Relaxed structures from a DFT study of these cases:
- a 2-atom Pd cluster on hydroxylated α-Al2O3(0001), with 15.3 bridging OH per nm²
- a single Pd adatom on hydroxylated α-Al2O3(0001), with 15.3 bridging OH per nm²
- a 3-atom Pd cluster on hydroxylated α-Al2O3(0001), with 15.3 bridging OH per nm²
- a 4-atom Pd cluster on hydroxylated α-Al2O3(0001), with 15.3 bridging OH per nm²
- a 5-atom Pd cluster on hydroxylated α-Al2O3(0001), with 15.3 bridging OH per nm²
- a 6-atom Pd cluster on hydroxylated α-Al2O3(0001), with 15.3 bridging OH per nm²

They can include metastable forms and reference structures, such as a clean host or a free molecule. Learned potentials proposed many of the starting structures, and made any amorphous part.

A slab (Al49H21O84Pd2, net moment 2 μB), relaxed in rev-vdW-DF2 with the first 35 atoms held:
156
Lattice="12.5758 0 0 -6.2879 10.891 0 0 0 26" pbc="T T F"
Al 0.001 0 2
Al 8.085 1.556 2
Al 3.594 3.112 2
Al -0.897 4.668 2
Al 7.187 6.224 2
Al 2.696 7.78 2
Al -1.796 9.336 2
O 11.002 0.59 2.137
O 1.299 1.069 2.137
O 3.871 1.453 2.137
O 6.511 2.146 2.137
O 9.383 2.625 2.137
O -0.621 3.009 2.137
O 2.019 3.702 2.137
O 4.892 4.181 2.137
O 7.464 4.565 2.137
O -2.472 5.258 2.137
O 0.401 5.737 2.137
O 2.972 6.121 2.137
O 5.612 6.814 2.137
O -4.091 7.293 2.137
O -1.519 7.677 2.137
O 1.121 8.369 2.137
O 3.994 8.848 2.137
O 6.565 9.233 2.137
O -3.37 9.925 2.137
O -0.498 10.404 2.137
O 2.074 10.788 2.137
Al 5.39 1.038 3.002
Al 0.899 2.594 3.002
Al 8.984 4.149 3.002
Al 4.492 5.705 3.002
Al 0.001 7.261 3.002
Al -4.49 8.817 3.002
Al 3.594 10.373 3.002
Al 2.696 0.519 3.301
Al 10.779 2.074 3.3
Al 6.288 3.631 3.301
Al 1.799 5.187 3.3
Al -2.695 6.744 3.299
Al 5.39 8.299 3.3
Al 0.899 9.854 3.301
O 4.273 0.065 4.301
O 6.788 0.555 4.3
O 9.599 0.935 4.3
O -0.219 1.624 4.301
O 2.297 2.112 4.298
O 5.11 2.489 4.299
O 7.867 3.179 4.302
O 10.382 3.669 4.299
O 0.618 4.045 4.297
O 3.374 4.734 4.301
O 5.89 5.224 4.296
O 8.704 5.602 4.3
O -1.118 6.291 4.301
O 1.398 6.78 4.298
O 4.21 7.157 4.298
O 6.967 7.847 4.298
O -3.092 8.335 4.299
O -0.282 8.712 4.301
O 2.475 9.402 4.301
O 4.991 9.892 4.298
O -4.773 10.269 4.299
Al 8.084 1.554 5.181
Al 3.597 3.109 5.18
Al -0.895 4.667 5.166
Al 7.185 6.223 5.175
Al 2.697 7.778 5.18
Al -1.796 9.333 5.182
Al -6.288 10.889 5.178
Al 5.387 1.035 5.644
Al 0.901 2.59 5.639
Al 8.978 4.151 5.643
Al 4.488 5.704 5.641
Al 0.001 7.263 5.639
Al -4.497 8.821 5.639
Al 3.588 10.372 5.641
O 8.358 0.121 6.504
O 11.183 0.478 6.506
O 1.114 0.962 6.504
O 3.866 1.673 6.502
O 6.695 2.034 6.507
O 9.201 2.525 6.509
O -0.63 3.227 6.496
O 2.204 3.591 6.504
O 4.708 4.073 6.503
O 7.457 4.787 6.498
O -2.285 5.147 6.518
O 0.219 5.629 6.503
O 2.968 6.344 6.501
O 5.794 6.705 6.501
O 8.296 7.187 6.496
O -1.521 7.89 6.508
O 1.305 8.26 6.506
O 3.809 8.742 6.504
O 6.557 9.455 6.499
O -3.186 9.812 6.507
O -0.681 10.293 6.508
Al 2.697 0.515 7.441
Al 10.777 2.065 7.431
Al 6.289 3.628 7.44
Al 1.811 5.185 7.441
Al -2.711 6.748 7.422
Al 5.39 8.297 7.439
Al 0.902 9.852 7.443
Al -0.894 4.667 7.744
Al 12.553 0.019 7.776
Al 8.06 1.577 7.781
Al 3.572 3.13 7.778
Al 7.155 6.242 7.77
Al 2.674 7.801 7.778
Al -1.818 9.354 7.784
O 9.608 1.113 8.638
O 5.114 2.639 8.626
O 0.636 4.196 8.617
O 8.706 5.757 8.614
O 4.215 7.309 8.625
O -0.274 8.853 8.628
O -4.769 10.423 8.629
O 6.925 0.442 8.67
H 4.832 0.612 8.719
O -0.418 1.555 8.679
O 2.431 2 8.666
H 0.353 2.167 8.702
O 7.659 3.1 8.691
O -2.027 3.582 8.713
H 8.412 3.729 8.744
O 3.181 4.66 8.687
O 6.026 5.111 8.669
H 3.945 5.279 8.714
O -1.277 6.218 8.683
O 1.527 6.671 8.662
H -0.516 6.853 8.709
O 6.768 7.77 8.682
O -2.956 8.215 8.658
H 7.529 8.394 8.707
O 2.279 9.326 8.691
O 5.124 9.784 8.665
H 3.043 9.945 8.721
O -2.216 10.879 8.693
H 7.31 0.163 9.515
H 2.813 1.722 9.514
H 5.289 2.892 9.543
H -1.583 3.209 9.5
H 0.763 4.427 9.549
H 6.417 4.835 9.514
H 1.89 6.389 9.517
H 4.389 7.552 9.545
H -2.644 7.943 9.539
H -0.109 9.099 9.549
H 5.506 9.503 9.512
H -4.601 10.675 9.547
H 9.754 1.39 9.554
H 8.825 6.007 9.554
Pd -1.844 5.402 10.67
Pd 9.989 4.329 12.742

A slab (Al49H21O84Pd3, net moment 2 μB), relaxed in r2SCAN+rVV10 with the first 35 atoms held:
157
Lattice="12.5758 0 0 -6.2879 10.891 0 0 0 26" pbc="T T F"
Al 0.001 0 2
Al 8.085 1.556 2
Al 3.594 3.112 2
Al -0.897 4.668 2
Al 7.187 6.224 2
Al 2.696 7.78 2
Al -1.796 9.336 2
O 11.002 0.59 2.137
O 1.299 1.069 2.137
O 3.871 1.453 2.137
O 6.511 2.146 2.137
O 9.383 2.625 2.137
O -0.621 3.009 2.137
O 2.019 3.702 2.137
O 4.892 4.181 2.137
O 7.464 4.565 2.137
O -2.472 5.258 2.137
O 0.401 5.737 2.137
O 2.972 6.121 2.137
O 5.612 6.814 2.137
O -4.091 7.293 2.137
O -1.519 7.677 2.137
O 1.121 8.369 2.137
O 3.994 8.848 2.137
O 6.565 9.233 2.137
O -3.37 9.925 2.137
O -0.498 10.404 2.137
O 2.074 10.788 2.137
Al 5.39 1.038 3.002
Al 0.899 2.594 3.002
Al 8.984 4.149 3.002
Al 4.492 5.705 3.002
Al 0.001 7.261 3.002
Al -4.49 8.817 3.002
Al 3.594 10.373 3.002
Al 2.695 0.52 3.279
Al 10.779 2.074 3.282
Al 6.289 3.631 3.282
Al 1.798 5.187 3.28
Al -2.695 6.742 3.279
Al 5.39 8.299 3.28
Al 0.901 9.855 3.279
O 4.277 0.069 4.274
O 6.789 0.559 4.279
O 9.598 0.934 4.279
O -0.216 1.624 4.283
O 2.299 2.114 4.282
O 5.105 2.487 4.284
O 7.869 3.176 4.282
O 10.382 3.672 4.284
O 0.616 4.045 4.284
O 3.377 4.73 4.282
O 5.89 5.224 4.278
O 8.701 5.597 4.279
O -1.113 6.285 4.28
O 1.398 6.779 4.277
O 4.207 7.154 4.277
O 6.967 7.846 4.275
O -3.095 8.341 4.273
O -0.282 8.712 4.273
O 2.481 9.401 4.278
O 4.992 9.896 4.278
O -4.777 10.27 4.277
Al 7.184 6.223 5.149
Al 2.698 7.778 5.15
Al -1.795 9.338 5.132
Al -0.001 0 5.153
Al 8.087 1.554 5.156
Al 3.594 3.11 5.157
Al -0.895 4.666 5.155
Al 5.391 1.038 5.612
Al 0.895 2.595 5.614
Al 8.979 4.148 5.615
Al 4.488 5.701 5.614
Al 0.003 7.261 5.603
Al -4.496 8.822 5.608
Al 3.592 10.372 5.613
O 8.284 7.178 6.437
O -1.531 7.887 6.434
O 1.314 8.257 6.45
O -3.177 9.839 6.448
O 8.361 0.121 6.463
O 11.186 0.479 6.47
O 1.109 0.965 6.469
O 3.874 1.661 6.483
O 6.696 2.032 6.471
O 9.199 2.521 6.471
O -0.625 3.236 6.47
O 2.205 3.583 6.475
O 4.706 4.067 6.469
O 7.463 4.785 6.468
O -2.286 5.151 6.485
O 0.208 5.636 6.482
O 2.969 6.338 6.464
O 5.792 6.695 6.466
O 3.812 8.74 6.462
O 6.565 9.457 6.462
O -0.687 10.297 6.461
Al 2.683 0.514 7.387
Al 10.777 2.074 7.396
Al 6.293 3.625 7.398
Al 1.805 5.181 7.399
Al -2.721 6.747 7.366
Al 5.393 8.292 7.389
Al 0.91 9.849 7.387
Al 12.55 0.018 7.727
Al 8.06 1.569 7.734
Al 3.58 3.126 7.731
Al -0.918 4.685 7.732
Al 7.163 6.237 7.723
Al 2.678 7.798 7.718
Al -1.805 9.327 7.681
H -0.508 6.849 8.53
O -3.019 8.241 8.471
O -0.257 8.849 8.496
O 6.921 0.435 8.6
O 9.605 1.103 8.57
O -0.425 1.543 8.629
O 2.463 1.98 8.612
O 5.117 2.649 8.578
O 7.662 3.092 8.634
O -2.043 3.569 8.624
O 0.621 4.214 8.579
O 3.169 4.646 8.633
O 6.042 5.107 8.613
O 8.716 5.785 8.578
O 1.54 6.671 8.595
O 4.214 7.319 8.567
O 6.764 7.764 8.614
H 7.521 8.375 8.62
O 2.277 9.318 8.618
O 5.144 9.775 8.612
O -4.762 10.442 8.567
H 4.879 0.542 8.686
H 0.327 2.158 8.654
H 8.415 3.706 8.669
H 3.916 5.266 8.668
O -1.279 6.257 8.657
H 3.029 9.931 8.655
O -2.175 10.824 8.707
H 6.43 4.838 9.449
H -2.872 8.114 9.436
H 5.529 9.492 9.445
H 7.234 0.138 9.459
H 9.767 1.327 9.486
H 2.811 1.724 9.469
H 5.287 2.909 9.484
H -1.665 3.275 9.457
H 0.804 4.449 9.488
H 8.872 6.087 9.479
H 1.868 6.436 9.466
H 4.375 7.573 9.476
H -0.149 8.937 9.454
H -4.604 10.641 9.492
Pd -1.509 7.171 10.749
Pd -2.003 9.784 10.761
Pd -2.071 8.408 12.834

A slab (Al49H21O84Pd3, net moment 2 μB), relaxed in r2SCAN+rVV10 with the first 35 atoms held:
157
Lattice="12.5758 0 0 -6.2879 10.891 0 0 0 26" pbc="T T F"
Al 0.001 0 2
Al 8.085 1.556 2
Al 3.594 3.112 2
Al -0.897 4.668 2
Al 7.187 6.224 2
Al 2.696 7.78 2
Al -1.796 9.336 2
O 11.002 0.59 2.137
O 1.299 1.069 2.137
O 3.871 1.453 2.137
O 6.511 2.146 2.137
O 9.383 2.625 2.137
O -0.621 3.009 2.137
O 2.019 3.702 2.137
O 4.892 4.181 2.137
O 7.464 4.565 2.137
O -2.472 5.258 2.137
O 0.401 5.737 2.137
O 2.972 6.121 2.137
O 5.612 6.814 2.137
O -4.091 7.293 2.137
O -1.519 7.677 2.137
O 1.121 8.369 2.137
O 3.994 8.848 2.137
O 6.565 9.233 2.137
O -3.37 9.925 2.137
O -0.498 10.404 2.137
O 2.074 10.788 2.137
Al 5.39 1.038 3.002
Al 0.899 2.594 3.002
Al 8.984 4.149 3.002
Al 4.492 5.705 3.002
Al 0.001 7.261 3.002
Al -4.49 8.817 3.002
Al 3.594 10.373 3.002
Al 2.696 0.519 3.282
Al 10.781 2.075 3.281
Al 6.289 3.629 3.28
Al 1.797 5.186 3.282
Al -2.692 6.743 3.28
Al 5.389 8.3 3.279
Al 0.897 9.854 3.281
O 4.277 0.068 4.279
O 6.789 0.56 4.278
O 9.597 0.933 4.28
O -0.215 1.621 4.282
O 2.298 2.115 4.281
O 5.107 2.491 4.281
O 7.869 3.177 4.282
O 10.383 3.67 4.279
O 0.616 4.044 4.28
O 3.379 4.734 4.286
O 5.891 5.229 4.279
O 8.7 5.597 4.274
O -1.114 6.288 4.282
O 1.4 6.781 4.279
O 4.208 7.157 4.282
O 6.966 7.844 4.276
O -3.093 8.338 4.276
O -0.285 8.711 4.28
O 2.478 9.402 4.28
O 4.991 9.896 4.277
O -4.776 10.267 4.276
Al 7.192 6.225 5.129
Al 2.692 7.78 5.146
Al 8.084 1.554 5.152
Al 3.594 3.108 5.157
Al -0.894 4.666 5.156
Al -1.796 9.336 5.156
Al -6.286 10.89 5.153
Al 5.385 1.035 5.614
Al 0.898 2.592 5.617
Al 8.989 4.145 5.61
Al 4.486 5.704 5.612
Al -0.008 7.261 5.616
Al -4.486 8.821 5.608
Al 3.589 10.382 5.609
O 8.298 7.174 6.442
O 6.559 9.45 6.449
O 8.358 0.12 6.465
O 11.187 0.476 6.47
O 1.114 0.959 6.47
O 3.873 1.681 6.47
O 6.694 2.031 6.469
O 9.197 2.517 6.467
O -0.621 3.233 6.465
O 2.206 3.592 6.473
O 4.709 4.082 6.476
O 7.456 4.778 6.457
O -2.29 5.145 6.47
O 0.218 5.632 6.467
O 2.978 6.347 6.476
O 5.786 6.697 6.486
O -1.526 7.9 6.468
O 1.306 8.256 6.465
O 3.804 8.748 6.462
O -3.181 9.821 6.454
O -0.682 10.298 6.467
Al 2.701 0.516 7.404
Al 10.784 2.074 7.393
Al 6.285 3.617 7.381
Al 1.797 5.184 7.398
Al -2.685 6.742 7.412
Al 5.376 8.318 7.358
Al 0.896 9.851 7.393
Al -0.014 0.027 7.731
Al 8.065 1.573 7.725
Al 3.57 3.129 7.735
Al -0.92 4.691 7.728
Al 7.195 6.207 7.671
Al 2.669 7.795 7.713
Al -1.818 9.352 7.731
O 6.823 7.783 8.543
O -4.762 10.431 8.545
O 6.935 0.446 8.608
O 9.605 1.095 8.568
O -0.426 1.545 8.629
O 2.442 2 8.605
O 5.121 2.679 8.575
O 7.666 3.106 8.621
O -2.053 3.557 8.602
H 8.435 3.703 8.644
O 0.62 4.214 8.573
O 3.168 4.651 8.639
O 8.707 5.778 8.573
O -1.323 6.208 8.626
O 1.557 6.669 8.614
O 4.219 7.38 8.636
O -2.986 8.24 8.556
H 7.583 8.405 8.569
O -0.274 8.875 8.563
O 2.279 9.32 8.622
O 5.166 9.774 8.616
H 3.015 9.955 8.638
O -2.215 10.873 8.63
H 4.829 0.59 8.662
H 0.329 2.156 8.662
O 6.084 5.141 8.676
H 3.919 5.262 8.7
H -0.588 6.842 8.671
H 6.588 4.741 9.396
H 1.945 6.394 9.448
H 4.19 7.917 9.437
H 7.3 0.17 9.452
H 9.783 1.329 9.479
H 2.761 1.699 9.458
H 5.273 2.928 9.486
H -1.69 3.291 9.45
H 0.783 4.468 9.481
H 8.803 6.093 9.484
H -2.94 8.085 9.512
H -0.121 9.089 9.483
H 5.559 9.546 9.476
H -4.61 10.412 9.497
Pd 6.331 7.186 10.52
Pd -4.007 7.438 11.676
Pd 6.956 9.342 11.689

A slab (Al49H21O84Pd3, net moment 2 μB), relaxed in r2SCAN+rVV10 with the first 35 atoms held:
157
Lattice="12.5758 0 0 -6.2879 10.891 0 0 0 26" pbc="T T F"
Al 0.001 0 2
Al 8.085 1.556 2
Al 3.594 3.112 2
Al -0.897 4.668 2
Al 7.187 6.224 2
Al 2.696 7.78 2
Al -1.796 9.336 2
O 11.002 0.59 2.137
O 1.299 1.069 2.137
O 3.871 1.453 2.137
O 6.511 2.146 2.137
O 9.383 2.625 2.137
O -0.621 3.009 2.137
O 2.019 3.702 2.137
O 4.892 4.181 2.137
O 7.464 4.565 2.137
O -2.472 5.258 2.137
O 0.401 5.737 2.137
O 2.972 6.121 2.137
O 5.612 6.814 2.137
O -4.091 7.293 2.137
O -1.519 7.677 2.137
O 1.121 8.369 2.137
O 3.994 8.848 2.137
O 6.565 9.233 2.137
O -3.37 9.925 2.137
O -0.498 10.404 2.137
O 2.074 10.788 2.137
Al 5.39 1.038 3.002
Al 0.899 2.594 3.002
Al 8.984 4.149 3.002
Al 4.492 5.705 3.002
Al 0.001 7.261 3.002
Al -4.49 8.817 3.002
Al 3.594 10.373 3.002
Al 2.695 0.517 3.281
Al 10.779 2.074 3.282
Al 6.291 3.631 3.28
Al 1.796 5.189 3.279
Al -2.695 6.743 3.281
Al 5.391 8.298 3.282
Al 0.9 9.854 3.282
O 4.276 0.065 4.281
O 6.79 0.559 4.279
O 9.599 0.932 4.279
O -0.214 1.622 4.285
O 2.297 2.117 4.279
O 5.107 2.485 4.274
O 7.869 3.176 4.281
O 10.383 3.67 4.278
O 0.615 4.045 4.282
O 3.373 4.732 4.276
O 5.89 5.227 4.275
O 8.698 5.599 4.279
O -1.115 6.29 4.279
O 1.397 6.784 4.277
O 4.206 7.155 4.276
O 6.973 7.846 4.279
O -3.092 8.339 4.277
O -0.285 8.713 4.279
O 2.48 9.4 4.281
O 4.993 9.895 4.28
O -4.774 10.27 4.281
Al 3.599 3.114 5.13
Al -0.901 4.668 5.146
Al 8.089 1.554 5.155
Al 7.187 6.223 5.156
Al 2.697 7.778 5.153
Al -1.797 9.333 5.152
Al -6.287 10.887 5.157
Al 5.396 1.034 5.61
Al 0.893 2.592 5.613
Al 8.975 4.15 5.616
Al 4.497 5.709 5.608
Al -0.004 7.27 5.609
Al -4.496 8.813 5.614
Al 3.593 10.372 5.617
O 4.706 4.062 6.441
O 2.965 6.338 6.449
O 8.361 0.122 6.465
O 11.19 0.481 6.472
O 1.116 0.97 6.476
O 3.862 1.666 6.457
O 6.693 2.035 6.469
O 9.2 2.52 6.466
O -0.615 3.235 6.476
O 2.192 3.586 6.487
O 7.457 4.788 6.467
O -2.287 5.144 6.465
O 0.211 5.636 6.462
O 5.802 6.71 6.452
O 8.301 7.185 6.466
O -1.523 7.899 6.464
O 1.307 8.256 6.469
O 3.808 8.739 6.469
O 6.566 9.459 6.468
O -3.187 9.811 6.467
O -0.684 10.296 6.466
Al 2.691 0.505 7.38
Al 10.779 2.072 7.399
Al 6.298 3.63 7.412
Al 1.783 5.207 7.359
Al -2.697 6.74 7.394
Al 5.396 8.295 7.403
Al 0.903 9.854 7.393
Al 12.552 0.017 7.735
Al 8.062 1.58 7.728
Al 3.603 3.095 7.671
Al -0.924 4.683 7.713
Al 7.164 6.24 7.73
Al 2.681 7.806 7.731
Al -1.816 9.352 7.725
O 3.228 4.67 8.544
O 4.222 7.316 8.544
O 6.928 0.445 8.601
H 4.842 0.592 8.645
O 9.603 1.102 8.572
O -0.425 1.539 8.639
O 5.114 2.666 8.573
O 7.66 3.097 8.626
O -2.037 3.557 8.613
O 0.625 4.268 8.64
O 5.996 5.129 8.558
H 3.988 5.292 8.578
O 8.707 5.763 8.563
O -1.313 6.209 8.621
O 1.574 6.662 8.617
H -0.577 6.844 8.638
O 6.768 7.763 8.627
O -2.946 8.226 8.607
O -0.276 8.874 8.567
O 2.269 9.325 8.628
O 5.137 9.779 8.604
O -4.76 10.46 8.575
O -2.215 10.886 8.62
O 2.491 2.031 8.679
H 0.325 2.149 8.704
H 8.395 3.73 8.673
H 7.525 8.37 8.661
H 3.025 9.935 8.664
H 7.29 0.181 9.45
H 2.999 1.624 9.392
H -1.65 3.285 9.449
H 0.592 4.812 9.437
H 9.764 1.355 9.481
H 5.205 2.982 9.485
H 6.049 4.968 9.512
H 8.854 5.974 9.485
H 1.966 6.434 9.478
H 4.375 7.311 9.496
H -2.584 7.949 9.452
H -0.098 9.105 9.478
H 5.457 9.48 9.458
H -4.606 10.704 9.487
Pd 2.712 4.05 10.508
Pd 4.942 4.297 11.681
Pd 3.318 6.193 11.705

A slab (Al49H21O84Pd3), relaxed in r2SCAN+rVV10 with the first 35 atoms held:
157
Lattice="12.5758 0 0 -6.2879 10.891 0 0 0 26" pbc="T T F"
Al 0.001 0 2
Al 8.085 1.556 2
Al 3.594 3.112 2
Al -0.897 4.668 2
Al 7.187 6.224 2
Al 2.696 7.78 2
Al -1.796 9.336 2
O 11.002 0.59 2.137
O 1.299 1.069 2.137
O 3.871 1.453 2.137
O 6.511 2.146 2.137
O 9.383 2.625 2.137
O -0.621 3.009 2.137
O 2.019 3.702 2.137
O 4.892 4.181 2.137
O 7.464 4.565 2.137
O -2.472 5.258 2.137
O 0.401 5.737 2.137
O 2.972 6.121 2.137
O 5.612 6.814 2.137
O -4.091 7.293 2.137
O -1.519 7.677 2.137
O 1.121 8.369 2.137
O 3.994 8.848 2.137
O 6.565 9.233 2.137
O -3.37 9.925 2.137
O -0.498 10.404 2.137
O 2.074 10.788 2.137
Al 5.39 1.038 3.002
Al 0.899 2.594 3.002
Al 8.984 4.149 3.002
Al 4.492 5.705 3.002
Al 0.001 7.261 3.002
Al -4.49 8.817 3.002
Al 3.594 10.373 3.002
Al 2.695 0.519 3.281
Al 10.781 2.075 3.281
Al 6.289 3.632 3.28
Al 1.796 5.187 3.28
Al -2.694 6.742 3.284
Al 5.391 8.298 3.282
Al 0.899 9.853 3.28
O 4.275 0.064 4.279
O 6.787 0.559 4.276
O 9.601 0.935 4.278
O -0.216 1.621 4.282
O 2.295 2.115 4.274
O 5.106 2.487 4.276
O 7.87 3.178 4.28
O 10.38 3.67 4.282
O 0.611 4.044 4.278
O 3.374 4.734 4.273
O 5.893 5.227 4.279
O 8.698 5.6 4.285
O -1.117 6.289 4.282
O 1.397 6.781 4.277
O 4.209 7.156 4.278
O 6.972 7.846 4.284
O -3.092 8.341 4.285
O -0.284 8.711 4.279
O 2.481 9.399 4.278
O 4.995 9.894 4.279
O -4.771 10.268 4.284
Al 8.087 1.553 5.141
Al 3.59 3.112 5.143
Al -0.899 4.666 5.156
Al 7.186 6.224 5.158
Al 2.695 7.777 5.151
Al -1.791 9.336 5.153
Al -6.285 10.889 5.154
Al 5.388 1.041 5.606
Al 0.89 2.595 5.61
Al 8.981 4.149 5.616
Al 4.487 5.711 5.609
Al -0.004 7.258 5.611
Al -4.489 8.816 5.619
Al 3.597 10.369 5.612
O 8.362 0.116 6.447
O 4.694 4.076 6.443
O 11.19 0.476 6.469
O 1.112 0.966 6.468
O 3.859 1.668 6.452
O 6.705 2.045 6.458
O 9.194 2.522 6.481
O -0.627 3.231 6.467
O 2.195 3.591 6.459
O 7.464 4.776 6.481
O -2.291 5.144 6.474
O 0.209 5.629 6.466
O 2.968 6.345 6.459
O 5.801 6.697 6.469
O 8.301 7.184 6.476
O -1.522 7.9 6.469
O 1.305 8.252 6.461
O 3.813 8.739 6.463
O 6.571 9.456 6.472
O -3.183 9.818 6.491
O -0.687 10.297 6.462
Al 2.686 0.528 7.39
Al 10.788 2.069 7.4
Al 6.264 3.632 7.373
Al 1.792 5.19 7.388
Al -2.693 6.738 7.399
Al 5.395 8.293 7.396
Al 0.909 9.836 7.386
Al 12.56 0.015 7.727
Al 8.08 1.552 7.698
Al 3.552 3.143 7.708
Al -0.924 4.684 7.731
Al 7.167 6.235 7.739
Al 2.679 7.796 7.723
Al -1.806 9.343 7.725
H 4.888 0.636 8.437
O 6.928 0.436 8.532
O 5.099 2.671 8.501
O 4.149 0.026 8.64
O 9.609 1.087 8.558
O -0.417 1.538 8.63
O 2.455 2 8.611
O 10.523 3.55 8.617
O 0.619 4.208 8.566
O 3.16 4.658 8.613
O 6.029 5.099 8.587
H 3.914 5.27 8.645
O 8.708 5.762 8.583
O -1.322 6.209 8.63
O 1.54 6.67 8.598
O 4.218 7.32 8.569
O 6.765 7.758 8.636
O -2.934 8.234 8.628
O -0.272 8.879 8.575
O 2.271 9.313 8.615
O 5.15 9.776 8.612
O -4.751 10.452 8.589
H 0.332 2.158 8.655
O 7.66 3.051 8.697
H 8.411 3.678 8.73
H -0.564 6.819 8.658
H 7.519 8.369 8.673
H 3.01 9.941 8.66
H 1.899 6.402 9.447
H 7.111 0.265 9.466
H 9.752 1.265 9.488
H 2.848 1.784 9.466
H 5.238 2.759 9.463
H -1.676 3.268 9.455
H 0.802 4.434 9.477
H 6.248 4.832 9.484
H 8.862 6.019 9.492
H 4.374 7.566 9.48
H -2.539 7.941 9.453
H -0.091 9.142 9.481
H 5.52 9.501 9.454
H -4.642 10.771 9.485
Pd 4.971 0.683 10.778
Pd 6.943 2.376 10.755
Pd 5.971 1.556 12.835

A slab (Al49H21O84Pd3), relaxed in r2SCAN+rVV10 with the first 35 atoms held:
157
Lattice="12.5758 0 0 -6.2879 10.891 0 0 0 26" pbc="T T F"
Al 0.001 0 2
Al 8.085 1.556 2
Al 3.594 3.112 2
Al -0.897 4.668 2
Al 7.187 6.224 2
Al 2.696 7.78 2
Al -1.796 9.336 2
O 11.002 0.59 2.137
O 1.299 1.069 2.137
O 3.871 1.453 2.137
O 6.511 2.146 2.137
O 9.383 2.625 2.137
O -0.621 3.009 2.137
O 2.019 3.702 2.137
O 4.892 4.181 2.137
O 7.464 4.565 2.137
O -2.472 5.258 2.137
O 0.401 5.737 2.137
O 2.972 6.121 2.137
O 5.612 6.814 2.137
O -4.091 7.293 2.137
O -1.519 7.677 2.137
O 1.121 8.369 2.137
O 3.994 8.848 2.137
O 6.565 9.233 2.137
O -3.37 9.925 2.137
O -0.498 10.404 2.137
O 2.074 10.788 2.137
Al 5.39 1.038 3.002
Al 0.899 2.594 3.002
Al 8.984 4.149 3.002
Al 4.492 5.705 3.002
Al 0.001 7.261 3.002
Al -4.49 8.817 3.002
Al 3.594 10.373 3.002
Al 2.696 0.518 3.279
Al 10.78 2.075 3.28
Al 6.29 3.631 3.28
Al 1.797 5.188 3.279
Al -2.695 6.743 3.279
Al 5.39 8.298 3.283
Al 0.899 9.854 3.28
O 4.278 0.064 4.277
O 6.791 0.559 4.278
O 9.601 0.932 4.283
O -0.216 1.62 4.279
O 2.296 2.116 4.276
O 5.109 2.49 4.276
O 7.869 3.176 4.281
O 10.38 3.671 4.274
O 0.614 4.043 4.276
O 3.379 4.733 4.28
O 5.888 5.226 4.281
O 8.695 5.6 4.278
O -1.116 6.29 4.273
O 1.402 6.783 4.279
O 4.206 7.155 4.284
O 6.968 7.845 4.282
O -3.094 8.338 4.276
O -0.282 8.711 4.278
O 2.481 9.401 4.283
O 4.992 9.897 4.285
O -4.775 10.267 4.278
Al 3.597 3.109 5.141
Al -0.901 4.668 5.142
Al 0.005 0 5.154
Al 8.088 1.554 5.154
Al 7.186 6.222 5.156
Al 2.695 7.78 5.158
Al -1.796 9.333 5.151
Al 5.395 1.034 5.61
Al 0.897 2.596 5.605
Al 8.974 4.151 5.609
Al 4.49 5.705 5.614
Al -0.004 7.266 5.608
Al -4.495 8.814 5.611
Al 3.596 10.373 5.618
O 3.87 1.672 6.445
O 0.203 5.632 6.443
O 8.367 0.12 6.471
O 11.19 0.483 6.49
O 1.11 0.962 6.462
O 6.699 2.031 6.468
O 9.197 2.522 6.468
O -0.632 3.225 6.453
O 2.213 3.601 6.46
O 4.703 4.077 6.479
O 7.457 4.787 6.467
O -2.296 5.147 6.459
O 2.973 6.332 6.481
O 5.794 6.7 6.473
O 8.294 7.186 6.465
O -1.522 7.901 6.459
O 1.31 8.254 6.468
O 3.81 8.74 6.475
O 6.563 9.456 6.467
O -3.185 9.809 6.46
O -0.678 10.295 6.463
Al 2.705 0.501 7.385
Al 10.772 2.083 7.392
Al 6.297 3.625 7.4
Al 1.773 5.189 7.373
Al -2.7 6.745 7.388
Al 5.392 8.295 7.399
Al 0.904 9.849 7.395
Al 12.567 0.011 7.727
Al 8.069 1.571 7.726
Al 3.589 3.107 7.696
Al -0.938 4.697 7.706
Al 7.16 6.24 7.73
Al 2.676 7.791 7.737
Al -1.812 9.351 7.722
H 0.392 2.194 8.447
O 2.44 1.991 8.534
O 0.609 4.226 8.505
O 6.947 0.44 8.612
O 9.621 1.115 8.587
O -0.346 1.581 8.641
O 5.118 2.643 8.557
O 7.668 3.094 8.629
O -2.038 3.556 8.61
O 6.032 5.106 8.617
O 8.703 5.765 8.566
O -1.331 6.213 8.613
O 1.539 6.654 8.586
H -0.577 6.825 8.645
O 4.217 7.318 8.582
O 6.763 7.765 8.629
O -2.95 8.225 8.599
O -0.274 8.876 8.569
O 2.274 9.313 8.635
O 5.151 9.789 8.627
O -4.762 10.434 8.574
O -2.219 10.869 8.614
H 4.809 0.605 8.659
H 8.417 3.713 8.655
O 3.173 4.61 8.693
H 3.924 5.236 8.723
H 7.52 8.375 8.657
H 3.028 9.925 8.672
H -2.582 7.953 9.443
H 7.322 0.163 9.45
H 9.732 1.431 9.485
H 2.645 1.809 9.462
H 5.258 2.823 9.487
H -1.647 3.34 9.465
H 0.742 4.335 9.464
H 6.41 4.823 9.453
H 8.881 6.001 9.476
H 1.763 6.392 9.484
H 4.37 7.58 9.49
H -0.12 9.13 9.478
H 5.55 9.494 9.45
H -4.581 10.697 9.48
Pd 2.494 3.948 10.748
Pd 0.527 2.257 10.792
Pd 1.568 3.116 12.839
